Relaxed structures from a DFT study of S on Cu's site at the 1/2⟨110⟩ edge dislocation in Cu (Fm-3m)

They can include metastable forms and reference structures, such as a clean host or a free molecule. Learned potentials proposed many of the starting structures, and made any amorphous part.

The defect in the dipole's cell (Cu743S), relaxed in PBEsol with the first 506 atoms held:
744
Lattice="39.2928 0 0 0.0652 24.6673 2.1821 0 0 8.7284" pbc="T T T"
Cu 5.089 1.185 0.643
Cu 7.713 1.241 0.63
Cu 12.999 1.242 0.629
Cu 15.63 1.194 0.639
Cu 10.354 1.254 0.627
Cu 18.799 7.198 0.646
Cu 23.487 0.863 0.704
Cu 20.872 0.974 0.684
Cu 18.251 1.096 0.66
Cu 4.413 7.314 0.707
Cu 16.393 7.328 0.745
Cu 6.801 7.376 0.841
Cu 14.007 7.36 0.882
Cu 9.194 7.347 0.952
Cu 11.606 7.337 0.968
Cu 11.69 3.262 1.247
Cu 1.09 3.043 1.344
Cu 19.637 3.057 1.338
Cu 3.714 3.163 1.313
Cu 6.355 3.248 1.277
Cu 14.358 3.248 1.267
Cu 17.007 3.177 1.303
Cu 9.016 3.266 1.251
Cu 25.071 9.005 1.345
Cu 27.552 8.967 1.328
Cu 30.038 8.955 1.322
Cu 32.524 8.962 1.328
Cu 35.009 8.998 1.342
Cu 27.433 2.8 1.384
Cu 22.25 2.94 1.364
Cu 24.846 2.852 1.379
Cu 22.6 9.085 1.366
Cu 37.483 9.075 1.36
Cu 0.648 9.191 1.385
Cu 20.147 9.207 1.397
Cu 3.089 9.328 1.43
Cu 17.708 9.346 1.448
Cu 22.742 15.31 1.433
Cu 5.526 9.432 1.498
Cu 15.269 9.433 1.52
Cu 20.303 15.45 1.482
Cu 5.437 15.64 1.531
Cu 15.375 15.643 1.532
Cu 17.848 15.568 1.511
Cu 7.921 15.679 1.546
Cu 12.893 15.679 1.548
Cu 10.399 9.442 1.607
Cu 12.832 9.444 1.587
Cu 7.966 9.455 1.571
Cu 10.407 15.689 1.554
Cu 10.356 5.27 1.825
Cu 13.034 5.269 1.841
Cu 4.961 5.233 1.935
Cu 15.742 5.24 1.909
Cu 7.671 5.276 1.856
Cu 21.044 5.02 2.031
Cu 38.989 5.01 2.039
Cu 2.3 5.124 2.001
Cu 18.425 5.138 1.986
Cu 28.745 4.833 2.072
Cu 31.298 4.831 2.073
Cu 23.625 4.925 2.056
Cu 26.189 4.862 2.068
Cu 33.853 4.858 2.071
Cu 36.414 4.918 2.061
Cu 23.883 11.112 2.106
Cu 26.346 11.054 2.075
Cu 21.429 11.22 2.137
Cu 24.061 17.325 2.143
Cu 1.818 11.341 2.164
Cu 18.982 11.357 2.171
Cu 4.266 11.46 2.203
Cu 6.72 11.522 2.248
Cu 16.533 11.468 2.212
Cu 21.652 17.459 2.234
Cu 22.181 23.559 2.213
Cu 19.561 23.681 2.189
Cu 3.9 23.779 2.171
Cu 16.947 23.789 2.17
Cu 6.506 23.856 2.16
Cu 9.114 23.892 2.158
Cu 11.727 23.894 2.159
Cu 14.338 23.862 2.16
Cu 9.175 11.532 2.286
Cu 11.625 11.528 2.291
Cu 14.078 11.518 2.26
Cu 19.193 17.585 2.266
Cu 6.636 17.729 2.274
Cu 14.188 17.732 2.275
Cu 16.699 17.677 2.273
Cu 9.154 17.755 2.276
Cu 11.671 17.755 2.277
Cu 3.779 1.138 2.835
Cu 6.399 1.22 2.817
Cu 14.316 1.224 2.814
Cu 16.941 1.15 2.831
Cu 9.031 1.251 2.81
Cu 11.678 1.251 2.809
Cu 24.998 6.94 2.784
Cu 27.512 6.899 2.781
Cu 30.03 6.886 2.78
Cu 32.547 6.896 2.782
Cu 35.064 6.934 2.784
Cu 22.495 7.017 2.787
Cu 37.572 7.008 2.784
Cu 0.765 7.115 2.794
Cu 20.02 7.13 2.805
Cu 3.209 7.248 2.841
Cu 25.143 13.148 2.826
Cu 24.791 0.82 2.893
Cu 22.18 0.915 2.877
Cu 19.562 1.036 2.854
Cu 17.591 7.269 2.869
Cu 22.69 13.235 2.871
Cu 20.244 13.369 2.907
Cu 3.01 13.484 2.937
Cu 17.794 13.494 2.938
Cu 5.608 7.36 2.953
Cu 15.2 7.36 2.996
Cu 5.47 13.57 2.965
Cu 7.936 13.607 2.993
Cu 10.403 13.612 3.007
Cu 12.869 13.604 2.997
Cu 15.334 13.572 2.97
Cu 20.692 19.578 3.042
Cu 18.099 19.684 3.009
Cu 5.306 19.753 2.991
Cu 7.864 19.8 2.985
Cu 10.417 19.815 2.985
Cu 12.971 19.803 2.987
Cu 15.529 19.76 2.993
Cu 12.81 7.347 3.118
Cu 7.995 7.365 3.088
Cu 23.334 19.458 3.099
Cu 10.399 7.336 3.155
Cu 7.683 3.263 3.444
Cu 10.353 3.264 3.428
Cu 13.026 3.259 3.437
Cu 20.946 2.996 3.534
Cu 2.4 3.104 3.512
Cu 18.324 3.12 3.504
Cu 5.032 3.214 3.477
Cu 15.685 3.222 3.467
Cu 23.833 9.04 3.537
Cu 26.311 8.982 3.518
Cu 28.795 8.958 3.506
Cu 31.281 8.956 3.506
Cu 33.767 8.975 3.517
Cu 36.248 9.031 3.533
Cu 26.14 2.821 3.565
Cu 23.549 2.892 3.555
Cu 21.371 9.142 3.562
Cu 38.715 9.129 3.553
Cu 1.87 9.259 3.587
Cu 18.926 9.278 3.602
Cu 4.307 9.389 3.643
Cu 23.96 15.253 3.582
Cu 21.523 15.38 3.643
Cu 14.05 9.445 3.74
Cu 16.489 9.4 3.664
Cu 6.747 9.452 3.719
Cu 19.077 15.513 3.68
Cu 4.199 15.605 3.705
Cu 16.613 15.611 3.704
Cu 6.678 15.664 3.721
Cu 9.164 15.687 3.733
Cu 11.65 15.686 3.735
Cu 14.135 15.665 3.723
Cu 22.108 21.536 3.732
Cu 19.487 21.659 3.703
Cu 6.545 21.821 3.673
Cu 14.296 21.827 3.674
Cu 16.885 21.76 3.683
Cu 9.128 21.856 3.671
Cu 11.711 21.858 3.672
Cu 9.183 9.448 3.778
Cu 11.615 9.441 3.786
Cu 9.018 5.274 4.016
Cu 11.693 5.269 4.009
Cu 17.093 5.196 4.133
Cu 6.315 5.265 4.074
Cu 14.385 5.262 4.051
Cu 24.909 4.889 4.246
Cu 35.132 4.884 4.25
Cu 22.338 4.968 4.228
Cu 37.699 4.961 4.234
Cu 0.993 5.065 4.204
Cu 19.741 5.077 4.194
Cu 3.622 5.183 4.154
Cu 27.579 11.041 4.244
Cu 27.468 4.844 4.253
Cu 30.021 4.828 4.255
Cu 32.575 4.841 4.255
Cu 25.114 11.077 4.273
Cu 22.654 11.16 4.304
Cu 0.595 11.273 4.329
Cu 20.205 11.288 4.336
Cu 5.203 23.822 4.347
Cu 15.642 23.831 4.346
Cu 7.809 23.879 4.34
Cu 10.42 23.897 4.341
Cu 13.033 23.882 4.341
Cu 3.041 11.406 4.365
Cu 17.758 11.419 4.373
Cu 5.492 11.499 4.407
Cu 15.305 11.501 4.418
Cu 22.862 17.388 4.38
Cu 20.428 17.526 4.438
Cu 23.492 23.503 4.407
Cu 20.87 23.62 4.383
Cu 18.253 23.739 4.361
Cu 7.948 11.531 4.452
Cu 10.4 11.53 4.475
Cu 12.851 11.526 4.461
Cu 17.949 17.636 4.453
Cu 5.379 17.704 4.455
Cu 7.895 17.745 4.457
Cu 12.93 17.747 4.459
Cu 15.445 17.709 4.456
Cu 10.413 17.758 4.459
Cu 20.872 0.974 5.048
Cu 18.251 1.096 5.024
Cu 5.089 1.185 5.007
Cu 7.713 1.241 4.994
Cu 12.999 1.242 4.993
Cu 15.63 1.194 5.003
Cu 10.354 1.254 4.991
Cu 26.254 6.915 4.964
Cu 28.771 6.889 4.962
Cu 31.288 6.888 4.963
Cu 33.806 6.911 4.966
Cu 23.744 6.974 4.967
Cu 36.32 6.966 4.966
Cu 21.253 7.069 4.975
Cu 38.819 7.058 4.969
Cu 1.993 7.179 4.992
Cu 18.799 7.198 5.011
Cu 23.916 13.183 5.031
Cu 23.487 0.863 5.068
Cu 4.413 7.314 5.071
Cu 16.393 7.328 5.109
Cu 21.467 13.3 5.072
Cu 19.02 13.436 5.105
Cu 4.239 13.533 5.133
Cu 16.565 13.54 5.136
Cu 6.801 7.376 5.206
Cu 14.007 7.36 5.246
Cu 6.703 13.594 5.162
Cu 9.17 13.612 5.185
Cu 11.636 13.61 5.187
Cu 14.101 13.593 5.167
Cu 22.005 19.517 5.248
Cu 19.391 19.634 5.205
Cu 16.812 19.727 5.182
Cu 6.586 19.781 5.169
Cu 9.141 19.811 5.166
Cu 11.694 19.812 5.167
Cu 14.249 19.785 5.171
Cu 9.194 7.347 5.316
Cu 11.606 7.337 5.332
Cu 6.355 3.248 5.641
Cu 14.358 3.248 5.632
Cu 9.016 3.266 5.615
Cu 11.69 3.262 5.612
Cu 27.433 2.8 5.749
Cu 22.25 2.94 5.728
Cu 24.846 2.852 5.743
Cu 1.09 3.043 5.708
Cu 19.637 3.057 5.702
Cu 3.714 3.163 5.677
Cu 17.007 3.177 5.668
Cu 25.071 9.005 5.709
Cu 27.552 8.967 5.693
Cu 30.038 8.955 5.686
Cu 32.524 8.962 5.692
Cu 35.009 8.998 5.707
Cu 22.6 9.085 5.73
Cu 37.483 9.075 5.724
Cu 0.648 9.191 5.75
Cu 20.147 9.207 5.761
Cu 3.089 9.328 5.794
Cu 17.708 9.346 5.812
Cu 22.742 15.31 5.798
Cu 20.303 15.45 5.846
Cu 5.526 9.432 5.862
Cu 15.269 9.433 5.884
Cu 7.966 9.455 5.936
Cu 5.437 15.64 5.896
Cu 15.375 15.643 5.896
Cu 17.848 15.568 5.875
Cu 7.921 15.679 5.91
Cu 10.407 15.689 5.918
Cu 12.893 15.679 5.912
Cu 23.424 21.477 5.933
Cu 20.795 21.598 5.898
Cu 18.184 21.713 5.874
Cu 5.251 21.791 5.859
Cu 7.837 21.843 5.854
Cu 13.003 21.847 5.855
Cu 15.589 21.798 5.86
Cu 10.42 21.861 5.854
Cu 10.399 9.442 5.971
Cu 12.832 9.444 5.951
Cu 7.671 5.276 6.22
Cu 10.356 5.27 6.189
Cu 13.034 5.268 6.205
Cu 18.425 5.138 6.35
Cu 4.961 5.233 6.299
Cu 15.742 5.24 6.273
Cu 28.745 4.833 6.436
Cu 31.298 4.831 6.437
Cu 23.625 4.925 6.421
Cu 26.189 4.862 6.432
Cu 33.853 4.858 6.435
Cu 36.414 4.918 6.425
Cu 21.044 5.02 6.395
Cu 38.989 5.01 6.403
Cu 2.3 5.124 6.365
Cu 26.346 11.054 6.439
Cu 23.883 11.112 6.471
Cu 21.429 11.22 6.501
Cu 1.818 11.341 6.528
Cu 18.982 11.357 6.535
Cu 24.061 17.325 6.507
Cu 3.9 23.779 6.536
Cu 16.947 23.789 6.534
Cu 6.506 23.856 6.524
Cu 9.114 23.892 6.523
Cu 11.727 23.894 6.523
Cu 14.338 23.862 6.525
Cu 4.266 11.46 6.567
Cu 6.72 11.522 6.612
Cu 9.175 11.532 6.65
Cu 14.078 11.518 6.624
Cu 16.533 11.468 6.577
Cu 21.652 17.459 6.599
Cu 19.193 17.585 6.631
Cu 6.636 17.729 6.638
Cu 14.188 17.732 6.639
Cu 16.699 17.677 6.637
Cu 9.154 17.755 6.641
Cu 11.671 17.755 6.642
Cu 22.181 23.559 6.577
Cu 19.561 23.681 6.553
Cu 11.625 11.528 6.655
Cu 24.998 6.94 7.148
Cu 27.512 6.899 7.145
Cu 30.03 6.886 7.144
Cu 32.547 6.896 7.146
Cu 35.064 6.934 7.148
Cu 37.572 7.008 7.148
Cu 22.18 0.915 7.241
Cu 19.562 1.036 7.218
Cu 3.779 1.138 7.199
Cu 6.399 1.22 7.181
Cu 14.316 1.224 7.178
Cu 16.941 1.15 7.195
Cu 9.031 1.251 7.173
Cu 11.678 1.251 7.173
Cu 22.495 7.017 7.151
Cu 0.765 7.115 7.157
Cu 20.02 7.13 7.168
Cu 3.209 7.248 7.204
Cu 17.591 7.269 7.233
Cu 25.143 13.148 7.19
Cu 22.69 13.235 7.235
Cu 24.791 0.82 7.256
Cu 5.608 7.36 7.316
Cu 20.244 13.369 7.271
Cu 3.01 13.484 7.302
Cu 17.794 13.494 7.303
Cu 5.47 13.57 7.33
Cu 15.334 13.572 7.334
Cu 7.864 19.8 7.349
Cu 10.417 19.815 7.349
Cu 15.2 7.36 7.36
Cu 7.936 13.607 7.357
Cu 10.403 13.612 7.371
Cu 12.869 13.604 7.362
Cu 20.692 19.578 7.406
Cu 18.099 19.684 7.374
Cu 5.306 19.753 7.355
Cu 12.971 19.803 7.351
Cu 15.529 19.76 7.357
Cu 10.399 7.336 7.519
Cu 12.809 7.347 7.482
Cu 7.995 7.365 7.452
Cu 23.334 19.458 7.463
Cu 5.032 3.214 7.841
Cu 15.685 3.222 7.83
Cu 7.683 3.263 7.808
Cu 10.353 3.264 7.792
Cu 13.026 3.259 7.801
Cu 26.14 2.821 7.929
Cu 23.549 2.892 7.919
Cu 20.946 2.996 7.898
Cu 2.4 3.104 7.875
Cu 18.324 3.12 7.868
Cu 23.833 9.04 7.901
Cu 26.311 8.982 7.882
Cu 28.795 8.958 7.869
Cu 31.281 8.956 7.869
Cu 33.767 8.975 7.881
Cu 36.248 9.031 7.896
Cu 21.371 9.142 7.926
Cu 38.715 9.129 7.917
Cu 23.96 15.253 7.947
Cu 1.87 9.259 7.951
Cu 18.926 9.278 7.965
Cu 4.307 9.389 8.007
Cu 16.489 9.4 8.028
Cu 21.523 15.379 8.007
Cu 19.077 15.513 8.045
Cu 6.545 21.821 8.037
Cu 14.296 21.827 8.038
Cu 16.885 21.76 8.048
Cu 9.128 21.856 8.036
Cu 11.711 21.858 8.036
Cu 9.183 9.448 8.142
Cu 14.05 9.445 8.104
Cu 6.747 9.452 8.083
Cu 4.199 15.605 8.07
Cu 16.613 15.611 8.069
Cu 6.678 15.664 8.086
Cu 9.164 15.687 8.098
Cu 11.65 15.686 8.099
Cu 14.135 15.665 8.088
Cu 22.108 21.536 8.097
Cu 19.487 21.659 8.067
Cu 11.615 9.441 8.15
Cu 6.315 5.265 8.438
Cu 9.018 5.274 8.38
Cu 11.693 5.269 8.373
Cu 14.385 5.262 8.414
Cu 3.622 5.183 8.518
Cu 17.093 5.196 8.497
Cu 27.468 4.844 8.616
Cu 30.021 4.828 8.618
Cu 32.575 4.841 8.619
Cu 24.909 4.889 8.609
Cu 35.132 4.884 8.613
Cu 22.338 4.968 8.592
Cu 37.699 4.961 8.597
Cu 0.993 5.065 8.568
Cu 19.741 5.077 8.558
Cu 27.579 11.041 8.608
Cu 25.114 11.077 8.637
Cu 22.654 11.16 8.668
Cu 0.595 11.273 8.693
Cu 20.205 11.288 8.699
Cu 3.041 11.406 8.729
Cu 17.758 11.419 8.737
Cu 22.862 17.388 8.744
Cu 20.87 23.62 8.748
Cu 18.253 23.739 8.725
Cu 5.203 23.822 8.711
Cu 15.642 23.831 8.711
Cu 7.809 23.879 8.705
Cu 10.42 23.897 8.706
Cu 13.033 23.882 8.706
Cu 5.492 11.499 8.771
Cu 7.948 11.531 8.816
Cu 10.4 11.53 8.839
Cu 12.851 11.526 8.825
Cu 15.305 11.501 8.782
Cu 20.428 17.526 8.803
Cu 17.949 17.636 8.818
Cu 5.379 17.704 8.82
Cu 7.895 17.745 8.822
Cu 12.93 17.747 8.823
Cu 15.445 17.709 8.821
Cu 10.413 17.758 8.824
Cu 23.492 23.503 8.771
Cu 26.254 6.915 9.328
Cu 28.771 6.889 9.326
Cu 31.288 6.888 9.327
Cu 33.806 6.911 9.329
Cu 23.744 6.974 9.331
Cu 36.32 6.966 9.33
Cu 21.253 7.069 9.338
Cu 38.819 7.058 9.332
Cu 1.993 7.179 9.356
Cu 23.916 13.183 9.396
Cu 21.467 13.3 9.436
Cu 19.02 13.436 9.47
Cu 4.239 13.533 9.498
Cu 16.565 13.54 9.501
Cu 6.703 13.594 9.527
Cu 9.17 13.612 9.549
Cu 14.101 13.593 9.532
Cu 16.812 19.727 9.546
Cu 6.586 19.781 9.534
Cu 9.141 19.811 9.531
Cu 11.694 19.812 9.532
Cu 14.249 19.785 9.536
Cu 11.636 13.61 9.552
Cu 22.005 19.517 9.613
Cu 19.391 19.634 9.57
Cu 18.184 21.713 10.239
Cu 5.251 21.791 10.224
Cu 7.837 21.843 10.218
Cu 13.003 21.847 10.22
Cu 15.589 21.798 10.224
Cu 10.42 21.861 10.219
Cu 23.424 21.477 10.297
Cu 20.795 21.598 10.263
Cu 31.321 0.748 0.713
Cu 26.093 0.789 0.716
Cu 28.703 0.755 0.717
Cu 33.927 0.776 0.711
Cu 36.529 0.851 0.7
Cu 39.145 0.965 0.684
Cu 2.47 1.084 0.663
Cu 30.018 2.783 1.384
Cu 32.601 2.795 1.384
Cu 35.183 2.844 1.379
Cu 37.774 2.929 1.365
Cu 25.18 15.215 1.364
Cu 34.923 15.218 1.376
Cu 37.374 15.283 1.432
Cu 0.513 15.438 1.483
Cu 2.966 15.558 1.512
Cu 28.845 17.299 1.925
Cu 31.261 17.295 1.926
Cu 26.447 17.278 2.015
Cu 33.681 17.335 2.04
Cu 28.812 11.033 2.054
Cu 31.279 11.033 2.054
Cu 33.745 11.048 2.075
Cu 36.208 11.103 2.104
Cu 38.663 11.207 2.132
Cu 36.089 17.279 2.138
Cu 38.479 17.45 2.235
Cu 30.063 23.397 2.249
Cu 32.715 23.388 2.239
Cu 35.344 23.437 2.226
Cu 24.799 23.459 2.237
Cu 37.967 23.552 2.206
Cu 1.292 23.673 2.189
Cu 1.639 17.575 2.265
Cu 4.128 17.669 2.271
Cu 27.423 23.409 2.251
Cu 27.597 13.116 2.784
Cu 30.048 13.109 2.767
Cu 32.502 13.115 2.786
Cu 34.955 13.142 2.83
Cu 30.014 0.747 2.896
Cu 27.396 0.77 2.9
Cu 32.628 0.758 2.893
Cu 35.227 0.808 2.888
Cu 37.832 0.901 2.873
Cu 1.159 1.024 2.856
Cu 37.408 13.225 2.872
Cu 0.562 13.355 2.905
Cu 0.185 19.571 3.026
Cu 2.749 19.676 3.005
Cu 36.911 19.43 3.052
Cu 26.027 19.383 3.182
Cu 28.704 19.374 3.234
Cu 31.306 19.362 3.244
S 33.923 19.432 3.354
Cu 39.074 2.983 3.536
Cu 26.398 15.197 3.511
Cu 28.831 15.196 3.462
Cu 31.26 15.184 3.461
Cu 33.702 15.201 3.513
Cu 28.726 2.788 3.565
Cu 31.31 2.786 3.566
Cu 33.891 2.816 3.566
Cu 36.476 2.884 3.555
Cu 36.144 15.245 3.591
Cu 38.584 15.368 3.645
Cu 1.736 15.503 3.682
Cu 35.416 21.386 3.736
Cu 38.041 21.529 3.723
Cu 1.364 21.654 3.699
Cu 3.959 21.753 3.683
Cu 24.74 21.431 3.771
Cu 27.384 21.39 3.804
Cu 30.039 21.392 3.82
Cu 32.69 21.389 3.802
Cu 27.638 17.287 4.143
Cu 30.04 17.301 4.1
Cu 30.045 11.03 4.234
Cu 32.512 11.035 4.245
Cu 32.43 17.232 4.169
Cu 34.977 11.068 4.272
Cu 37.437 11.149 4.301
Cu 25.253 17.286 4.263
Cu 34.855 17.281 4.261
Cu 37.253 17.377 4.387
Cu 0.399 17.517 4.439
Cu 26.109 23.429 4.428
Cu 28.737 23.403 4.435
Cu 31.39 23.393 4.428
Cu 34.035 23.399 4.415
Cu 36.645 23.483 4.395
Cu 39.273 23.611 4.378
Cu 2.596 23.73 4.363
Cu 2.879 17.627 4.452
Cu 39.143 0.965 5.047
Cu 2.47 1.083 5.027
Cu 26.371 13.127 4.986
Cu 28.823 13.112 4.954
Cu 31.275 13.109 4.956
Cu 33.728 13.121 4.986
Cu 36.182 13.176 5.034
Cu 26.092 0.79 5.08
Cu 28.702 0.757 5.081
Cu 31.319 0.752 5.076
Cu 33.926 0.78 5.077
Cu 36.533 0.857 5.064
Cu 38.632 13.287 5.071
Cu 1.784 13.424 5.104
Cu 38.147 19.51 5.23
Cu 1.456 19.625 5.198
Cu 4.028 19.718 5.178
Cu 24.674 19.411 5.321
Cu 35.488 19.401 5.321
Cu 27.373 19.373 5.398
Cu 30.034 19.374 5.435
Cu 32.678 19.359 5.449
Cu 30.049 15.197 5.641
Cu 30.018 2.783 5.748
Cu 32.6 2.796 5.749
Cu 35.183 2.844 5.744
Cu 37.775 2.932 5.729
Cu 25.179 15.214 5.729
Cu 27.617 15.194 5.663
Cu 32.483 15.183 5.673
Cu 34.922 15.212 5.732
Cu 37.365 15.298 5.804
Cu 0.51 15.441 5.847
Cu 2.965 15.559 5.876
Cu 36.718 21.474 5.92
Cu 0.059 21.593 5.889
Cu 2.663 21.705 5.872
Cu 26.061 21.401 5.973
Cu 28.712 21.388 5.996
Cu 31.378 21.391 6.004
Cu 34.068 21.401 5.991
Cu 28.839 17.297 6.292
Cu 31.253 17.298 6.303
Cu 28.812 11.033 6.419
Cu 31.278 11.03 6.419
Cu 33.744 11.047 6.439
Cu 26.445 17.277 6.38
Cu 33.657 17.266 6.389
Cu 36.208 11.102 6.468
Cu 38.665 11.206 6.496
Cu 36.044 17.314 6.517
Cu 38.465 17.451 6.6
Cu 1.635 17.575 6.628
Cu 4.128 17.669 6.636
Cu 27.421 23.41 6.616
Cu 30.06 23.4 6.615
Cu 32.711 23.403 6.605
Cu 24.799 23.46 6.601
Cu 35.345 23.454 6.594
Cu 37.964 23.552 6.569
Cu 1.289 23.672 6.552
Cu 27.598 13.116 7.148
Cu 30.05 13.111 7.133
Cu 37.837 0.908 7.239
Cu 1.161 1.025 7.22
Cu 32.501 13.11 7.151
Cu 34.955 13.14 7.191
Cu 37.408 13.221 7.236
Cu 30.012 0.75 7.261
Cu 27.397 0.768 7.264
Cu 32.624 0.757 7.262
Cu 35.229 0.809 7.256
Cu 0.561 13.358 7.27
Cu 36.836 19.452 7.425
Cu 0.162 19.568 7.391
Cu 2.745 19.675 7.367
Cu 26.027 19.383 7.546
Cu 28.712 19.371 7.602
Cu 31.377 19.374 7.608
Cu 34.101 19.376 7.558
Cu 28.835 15.196 7.827
Cu 31.269 15.198 7.832
Cu 28.725 2.788 7.931
Cu 31.309 2.786 7.931
Cu 33.891 2.815 7.929
Cu 36.476 2.884 7.92
Cu 39.076 2.985 7.902
Cu 26.4 15.198 7.875
Cu 33.704 15.188 7.88
Cu 36.144 15.241 7.952
Cu 38.582 15.371 8.009
Cu 1.736 15.503 8.044
Cu 3.96 21.752 8.046
Cu 24.74 21.43 8.135
Cu 35.411 21.418 8.123
Cu 38.048 21.534 8.079
Cu 1.364 21.65 8.062
Cu 27.387 21.387 8.17
Cu 30.043 21.387 8.176
Cu 32.728 21.381 8.161
Cu 27.643 17.287 8.508
Cu 30.05 17.301 8.461
Cu 32.465 17.289 8.517
Cu 30.047 11.032 8.599
Cu 32.512 11.038 8.61
Cu 34.976 11.07 8.636
Cu 25.254 17.286 8.627
Cu 34.851 17.271 8.641
Cu 37.436 11.148 8.665
Cu 37.252 17.383 8.742
Cu 39.276 23.613 8.744
Cu 2.596 23.728 8.725
Cu 0.401 17.514 8.8
Cu 2.878 17.626 8.814
Cu 26.109 23.427 8.792
Cu 28.741 23.4 8.799
Cu 31.388 23.396 8.788
Cu 34.031 23.416 8.778
Cu 36.659 23.497 8.761
Cu 26.371 13.126 9.349
Cu 28.825 13.112 9.318
Cu 31.279 13.12 9.321
Cu 33.728 13.128 9.355
Cu 36.18 13.176 9.398
Cu 38.634 13.281 9.433
Cu 1.785 13.423 9.468
Cu 4.027 19.718 9.542
Cu 35.544 19.387 9.63
Cu 38.161 19.508 9.582
Cu 1.459 19.623 9.558
Cu 24.675 19.411 9.686
Cu 32.711 19.382 9.747
Cu 27.374 19.373 9.76
Cu 30.043 19.372 9.782
Cu 27.618 15.194 10.027
Cu 30.051 15.198 10.003
Cu 32.493 15.216 10.037
Cu 2.665 21.705 10.235
Cu 26.059 21.401 10.336
Cu 31.372 21.387 10.343
Cu 34.087 21.386 10.288
Cu 36.741 21.467 10.276
Cu 0.064 21.594 10.254
Cu 28.714 21.386 10.359
